Relaxed structures: I4/mmm Ba2ZrO4(001) on P63mc InN(11-20)

2 cells of Ba2ZrO4(001) on 1 of InN(11-20), with [110] along [0001]; the film is strained by +3.7% and −3.2% in the plane and +0.2% along its normal. The learned potential PET-MAD placed the film on the substrate, for up to three pairs of terminations. DFT then relaxed up to 6 Å on each side of the interface, with the rest of the substrate held and the rest of the film rigid, and the same atoms of each slab alone.

The interface (12 Ba, 26 In, 26 N, 24 O and 6 Zr atoms), relaxed in r2SCAN+rVV10:
94
Lattice="5.723 0 0 0 6.1322 0 0 0 56" pbc="T T F"
N 0.712 1.997 7.493
N 3.573 4.13 7.496
In 2.737 2.245 7.742
In 5.599 3.882 7.745
In 0.01 0.993 9.245
In 2.872 5.137 9.247
N 3.57 1.031 9.29
N 0.709 5.1 9.291
N 0.695 2.032 11.046
N 3.556 4.099 11.047
In 2.865 2.053 11.084
In 0.003 4.077 11.085
In 0.011 1.022 12.826
N 3.566 1.022 12.826
N 0.705 5.11 12.826
In 2.872 5.11 12.826
N 0.705 2.044 14.596
In 2.872 2.044 14.596
In 0.011 4.088 14.596
N 3.566 4.088 14.596
In 0.011 1.022 16.366
N 3.566 1.022 16.366
N 0.705 5.11 16.366
In 2.872 5.11 16.366
N 0.705 2.044 18.137
In 2.872 2.044 18.137
In 0.011 4.088 18.137
N 3.566 4.088 18.137
In 0.011 1.022 19.907
N 3.566 1.022 19.907
N 0.705 5.11 19.907
In 2.872 5.11 19.907
N 0.705 2.044 21.677
In 2.872 2.044 21.677
In 0.011 4.088 21.677
N 3.566 4.088 21.677
In 0.011 1.022 23.447
N 3.566 1.022 23.447
N 0.705 5.11 23.447
In 2.872 5.11 23.447
In 2.876 2.035 25.222
N 0.712 2.058 25.194
In 0.015 4.097 25.222
N 3.573 4.074 25.194
N 3.578 0.983 27.001
In 0.018 1.055 26.973
In 2.88 5.078 26.973
N 0.716 5.15 27.002
In 2.831 2.049 28.702
N 0.719 2.099 28.675
N 3.58 4.034 28.675
In 5.692 4.084 28.702
O 3.073 1.427 30.858
O 0.211 4.706 30.858
Ba 0.129 1.435 31.049
Ba 2.99 4.7 31.049
Zr 3.008 1.543 33.004
O 1.574 3.059 32.966
O 4.436 3.075 32.966
Zr 0.146 4.592 33.004
O 1.556 0.027 33.076
O 4.418 6.107 33.076
Ba 0.149 1.559 34.967
Ba 3.01 4.577 34.967
O 3.025 1.615 35.102
O 0.164 4.517 35.102
O 0.155 1.532 37.59
O 3.017 4.598 37.59
Ba 3.017 1.535 37.724
Ba 0.156 4.601 37.724
O 4.447 0.002 39.71
Zr 0.155 1.534 39.71
O 1.585 3.068 39.71
O 4.446 3.065 39.71
Zr 3.017 4.6 39.71
O 1.584 6.131 39.71
Ba 3.017 1.535 41.696
Ba 0.155 4.601 41.696
O 0.156 1.534 41.831
O 3.017 4.6 41.831
O 3.013 1.536 44.297
O 0.151 4.602 44.297
Ba 0.156 1.536 44.438
Ba 3.017 4.602 44.438
O 1.583 0.003 46.442
Zr 3.016 1.536 46.445
O 1.58 3.064 46.438
O 4.445 3.069 46.442
Zr 0.155 4.602 46.445
O 4.442 6.13 46.438
Ba 0.16 1.539 48.391
Ba 3.021 4.605 48.391
O 3.01 1.53 48.509
O 0.149 4.597 48.509

The strained slab of I4/mmm Ba2ZrO4(001) alone (12 Ba, 24 O and 6 Zr atoms), relaxed in r2SCAN+rVV10:
42
Lattice="5.723 0 0 0 6.1322 0 0 0 30.72" pbc="T T F"
O 3.018 1.254 6.567
O 0.159 4.874 6.566
Ba 0.161 1.408 6.662
Ba 3.022 4.724 6.662
O 1.594 3.069 8.488
O 4.456 3.06 8.488
Zr 3.021 1.535 8.62
Zr 0.16 4.596 8.62
O 1.585 0.003 8.751
O 4.447 6.127 8.75
Ba 0.159 1.589 10.624
Ba 3.021 4.544 10.624
O 3.021 1.707 10.748
O 0.159 4.421 10.748
O 0.16 1.53 13.233
O 3.021 4.596 13.233
Ba 3.022 1.534 13.366
Ba 0.16 4.6 13.366
O 4.451 0 15.353
Zr 0.16 1.532 15.352
O 1.59 3.067 15.353
O 4.45 3.063 15.352
Zr 3.022 4.598 15.352
O 1.589 6.129 15.352
Ba 3.022 1.534 17.338
Ba 0.16 4.6 17.338
O 0.16 1.533 17.473
O 3.022 4.599 17.473
O 3.017 1.535 19.939
O 0.156 4.601 19.939
Ba 0.16 1.535 20.08
Ba 3.022 4.601 20.08
O 1.587 0.001 22.084
Zr 3.021 1.535 22.087
O 1.585 3.063 22.081
O 4.449 3.067 22.084
Zr 0.159 4.601 22.087
O 4.446 6.129 22.081
Ba 0.164 1.538 24.033
Ba 3.026 4.604 24.033
O 3.015 1.529 24.151
O 0.153 4.595 24.151
